Relaxed surfaces of MoTl6HgP8O16F16 (C2/m)

Miller indices refer to the conventional cell with roughly a = 15.1 Å, b = 12.5 Å, c = 8.2 Å, beta = 91.0°. A slab's termination, or an adsorbate's site, needn't be the most stable one. Unless it was free, the lattice is the bulk crystal's, which may come from another functional.

A (22-1) slab (48 F, 3 Hg, 3 Mo, 48 O, 24 P and 18 Tl atoms, net moment 12 μB), relaxed in r2SCAN+rVV10 with the first 84 atoms held:
144
Lattice="9.7669 0 0 1.7948 19.1315 0 0 0 30.7177" pbc="T T F"
O 1.345 14.203 11.695
O 5.155 4.456 11.77
O 10.197 5.31 11.818
O 6.186 13.871 12.071
F 8.11 15.429 12.051
P 1.635 4.545 12.245
P 2.699 13.914 12.208
F 3.517 15.27 12.21
P 6.523 4.225 12.289
F 7.265 5.61 12.375
F 2.765 5.6 12.53
P 7.607 13.995 12.454
O 1.13 8.061 12.693
O 2.423 18.337 13.002
O 6.221 8.598 13.063
O 7.605 18.227 13.175
Tl 3.699 1.343 13.273
Tl 8.582 1.343 13.273
Tl 4.596 10.909 13.273
Hg 9.48 10.909 13.273
O 1.588 3.591 13.371
O 6.769 3.481 13.544
O 2.971 13.22 13.483
O 8.062 13.757 13.853
F 6.427 16.218 14.016
P 1.586 7.823 14.092
F 1.928 16.208 14.171
F 5.675 6.548 14.336
P 6.493 7.904 14.337
P 7.557 17.273 14.301
P 2.67 17.593 14.257
F 1.082 6.389 14.495
O 3.006 7.947 14.475
O 8.762 16.508 14.728
O 4.037 17.362 14.776
O 7.847 7.615 14.85
F 10.491 8.645 15.084
F 1.53 1.333 15.24
F 2.097 11.12 15.195
F 7.206 10.875 15.322
Tl 3.603 4.979 15.359
Tl 8.486 4.979 15.359
Tl 4.5 14.545 15.359
Mo 9.384 14.545 15.359
F 1.794 18.215 15.396
F 5.676 8.626 15.477
F 6.903 17.97 15.522
F 6.482 1.314 15.634
O 9.126 2.344 15.867
O 4.964 11.729 15.942
O 10.006 12.583 15.989
O 4.199 2.012 16.243
F 6.124 3.57 16.223
P 0.713 2.055 16.38
F 1.531 3.411 16.382
P 1.444 11.817 16.416
P 6.331 11.498 16.461
F 7.073 12.883 16.547
P 5.62 2.136 16.626
F 2.574 12.873 16.702
O 10.705 15.333 16.865
O 10.203 6.478 17.174
O 6.03 15.87 17.235
O 5.618 6.368 17.347
Tl 3.507 8.616 17.445
Tl 8.391 8.616 17.445
Tl 4.405 18.182 17.445
Hg 9.288 18.182 17.445
O 1.396 10.863 17.543
O 0.985 1.361 17.655
O 6.578 10.753 17.716
O 6.076 1.898 18.024
F 4.44 4.359 18.188
F 9.708 4.349 18.343
P 11.161 15.095 18.263
P 0.683 5.734 18.429
P 5.571 5.414 18.473
F 5.484 13.821 18.508
P 6.302 15.177 18.509
O 2.815 15.219 18.647
F 10.657 13.661 18.667
O 6.776 4.649 18.9
O 2.05 5.503 18.948
O 7.655 14.888 19.022
F 7.521 6.954 7.424
F 7.973 4.699 7.943
F 3.428 9.201 8.573
P 7.57 6.018 8.653
O 4.626 11.34 8.849
O 6.367 1.645 8.984
O 7.933 11.003 9.009
Tl 6.376 12.955 9.065
Tl 4.796 3.768 9.194
O 6.213 5.86 9.227
F 2.235 11.059 9.418
O 8.709 6.43 9.506
P 3.65 10.437 9.502
F 6.71 8.902 9.576
F 7.486 18.556 9.89
P 7.793 9.945 10.023
P 6.569 0.729 10.116
O 8.968 9.18 10.517
O 7.874 0.297 10.655
O 3.883 9.924 10.878
F 2.252 3.857 10.986
F 7.402 3.601 11.146
F 3.53 13.22 11.072
Mo 9.65 7.284 11.167
Tl 4.691 7.455 11.232
F 7.019 10.548 11.238
F 5.706 1.3 11.329
Tl 10.504 16.892 11.399
F 8.466 13.193 11.451
Tl 5.632 16.808 11.491
F 10.268 15.892 19.237
F 9.546 6.38 19.533
Tl 8.212 12.203 19.512
F 7.133 18.307 19.504
Mo 7.266 2.702 19.618
Tl 3.145 12.169 19.582
F 5.496 15.883 19.643
Tl 2.468 2.627 19.667
F 4.959 6.109 19.716
F 1.614 8.897 19.736
O 8.999 9.617 19.886
F 1.804 18.408 19.976
O 4.822 19.005 19.98
O 7.868 0.801 20.196
Hg 5.304 9.364 20.185
P 10.335 9.781 20.511
P 6.125 18.741 20.635
O 1.13 11.15 20.67
P 10.451 18.903 20.927
F 4.967 0.993 21.004
O 8.09 3.571 21.307
O 0.889 3.373 21.436
O 9.756 17.755 21.532
Tl 8.029 16.052 21.754
O 6.31 17.812 21.77
F 10.383 9.043 21.865
F 9.528 0.484 21.989
P 9.379 3.787 22.036
F 9.418 5.285 22.426
F 9.21 3.177 23.447

A (11-1) slab (32 F, 2 Hg, 2 Mo, 32 O, 16 P and 12 Tl atoms, net moment 6 μB), relaxed in r2SCAN+rVV10 with the first 39 atoms held:
96
Lattice="9.7669 0 0 1.9863 12.5713 0 0 0 27.1076" pbc="T T F"
F 5.675 3.748 11.703
F 1.082 3.544 11.799
O 11.112 11.845 11.752
P 1.586 5.031 11.895
O 6.186 11.407 11.996
Tl 3.603 1.928 12.147
Tl 8.486 1.928 12.147
Tl 4.596 8.214 12.147
Hg 9.48 8.214 12.147
P 2.699 11.402 12.14
P 6.493 5.026 12.154
O 3.006 5.021 12.298
P 7.607 11.397 12.399
F 6.124 0.312 12.494
O 7.847 4.583 12.542
F 1.531 0.109 12.591
F 10.491 5.478 13.104
O 2.971 10.325 13.112
F 5.676 5.329 13.469
O 8.062 10.709 13.639
F 2.097 7.776 14.03
F 7.206 7.502 14.068
O 0.437 2.74 14.356
O 5.618 2.579 14.483
F 4.44 0.404 14.609
F 9.708 0.343 14.752
O 4.964 8.102 14.936
P 5.571 1.305 15.229
P 0.683 1.621 15.293
Tl 3.507 4.666 15.321
Tl 8.391 4.666 15.321
P 6.331 7.712 15.349
O 10.006 8.892 15.265
Tl 4.5 10.952 15.321
Mo 9.384 10.952 15.321
O 6.776 0.441 15.378
P 1.444 8.028 15.414
O 2.05 1.231 15.706
F 7.073 8.99 15.89
O 10.479 5.557 7.295
F 1.839 2.285 7.536
F 7.587 8.385 7.494
F 6.016 1.193 7.655
F 2.586 7.807 7.887
O 2.854 10.265 8.218
O 5.451 3.46 8.506
Tl 5.557 6.057 8.691
O 9.48 9.46 8.688
Mo 9.896 5.374 8.835
P 8.433 8.45 8.796
P 3.141 8.939 8.808
P 5.761 2.084 8.917
P 1.521 2.452 9.037
Tl 10.721 11.758 9.023
O 10.074 3.357 9.125
O 8.739 7.007 9.127
O 4.519 8.574 9.229
Tl 5.657 11.538 9.273
F 7.235 2.053 9.479
F 2.726 3.34 9.457
O 1.51 1.166 9.739
O 4.907 1.292 9.843
F 7.302 8.851 9.775
F 2.194 8.699 10.036
O 1.081 5.7 10.641
F 3.506 11.091 10.821
O 6.229 6.098 11.162
F 8.463 10.976 11.168
F 2.553 8.926 16.054
O 1.381 6.753 16.158
O 6.606 6.605 16.291
F 9.545 1.819 16.549
F 4.943 1.544 16.622
O 10.376 11.206 17.127
F 1.47 3.946 17.154
F 6.347 3.879 17.185
O 6.232 11.377 17.408
O 3.116 11.54 17.608
O 4.148 4.76 17.787
F 5.158 9.212 17.937
O 8.998 4.524 17.991
P 11.523 11.202 18.07
Tl 8.439 7.21 18.255
P 10.306 4 18.442
Tl 3.309 7.004 18.416
P 6.236 10.288 18.414
Tl 2.685 1.021 18.465
P 5.391 4.161 18.468
O 7.443 9.553 18.829
F 1.764 9.805 18.769
F 6.167 5.529 18.952
O 0.753 2.773 19.216
F 1.287 5.202 19.163
F 11.148 12.074 19.285
Hg 6.103 0.616 19.594
F 5.457 10.773 19.683

A (20-1) slab (32 F, 2 Hg, 2 Mo, 32 O, 16 P and 12 Tl atoms, net moment 8 μB), relaxed in r2SCAN+rVV10 with the first 34 atoms held:
96
Lattice="12.1755 0 0 -6.0878 11.1769 0 0 0 26.0366" pbc="T T F"
O 2.095 3.305 10.988
O 10.08 3.305 10.988
P 3.197 2.464 11.499
P 8.979 2.464 11.499
F 2.694 0.976 11.579
F 9.481 0.976 11.579
P 6.088 8.252 11.633
F 6.088 9.836 11.635
P 0 8.063 11.743
F 0 9.632 11.862
O -1.295 7.554 12.249
O 1.295 7.554 12.249
O 4.784 7.8 12.156
O 7.392 7.8 12.156
F 3.364 2.722 13.018
F 8.812 2.722 13.018
Tl 0 4.136 13.095
Hg 6.088 4.136 13.095
Tl -3.044 9.725 13.095
Tl 3.044 9.725 13.095
F 3.364 5.551 13.171
F 8.812 5.551 13.171
O 1.295 0.719 13.94
O 10.881 0.719 13.94
O 4.784 0.473 14.034
O 7.392 0.473 14.034
F 6.088 9.817 14.327
P 0 0.209 14.446
P 6.088 0.02 14.556
F -2.694 7.297 14.61
F 2.694 7.297 14.61
F 0 9.613 14.554
P 3.197 5.809 14.691
P 8.979 5.809 14.691
Tl 2.677 6.504 6.454
Hg 0.087 8.489 6.981
Tl 9.234 4.045 7.059
F -2.455 10.621 7.342
F 2.571 10.711 7.311
Tl 5.253 8.876 7.616
O 5.071 6.054 7.735
F 5.886 3.715 7.907
O 7.571 5.511 8.087
O -1.274 5.487 8.182
F 3.095 8.025 8.203
P 6.131 5.203 8.315
O 1.325 5.447 8.25
F 9.17 1.469 8.532
F -0.028 3.413 8.614
P 0.01 4.975 8.725
P 2.819 11.113 8.796
P -2.751 10.495 8.866
F -2.693 8.932 8.98
O -4.127 10.939 9.14
O 4.084 10.519 9.274
O 1.539 10.993 9.541
O -1.56 11.002 9.597
F 5.907 5.076 9.85
F 6.106 8.048 10.059
F -0.001 7.973 10.173
Mo 6.07 1.124 10.266
F -0.027 5.129 10.278
Tl 3.052 6.466 10.384
Tl 0.096 1.168 10.492
Tl -3.058 6.362 10.552
O 4.528 2.458 10.828
O 7.65 2.452 10.821
O -2.14 4.944 15.223
O 2.121 4.966 15.227
O 7.601 5.838 15.286
O 4.566 5.861 15.301
O -3.294 9.934 15.813
F -0.016 0.245 16.009
F 0.05 3.128 15.96
F 6.064 3.326 15.965
F 6.091 0.205 16.115
Tl 3.156 1.884 16.143
Mo 6.101 6.97 16.094
Tl 9.05 2.043 16.234
F 2.945 9.781 16.32
Tl 0.154 6.64 16.449
O 4.727 8.208 16.836
O 7.549 8.003 16.966
P -3.611 9.155 17.03
P 3.362 8.652 17.306
P 0.054 2.868 17.542
O 2.303 7.653 17.453
P 6.069 3.331 17.556
F -2.318 8.441 17.585
F 6.001 4.927 17.711
O 1.303 2.175 17.884
O -1.298 2.425 17.919
F 0.203 4.398 17.948
O 4.787 2.773 18.006
O 7.41 2.902 17.989
F 3.591 9.482 18.571
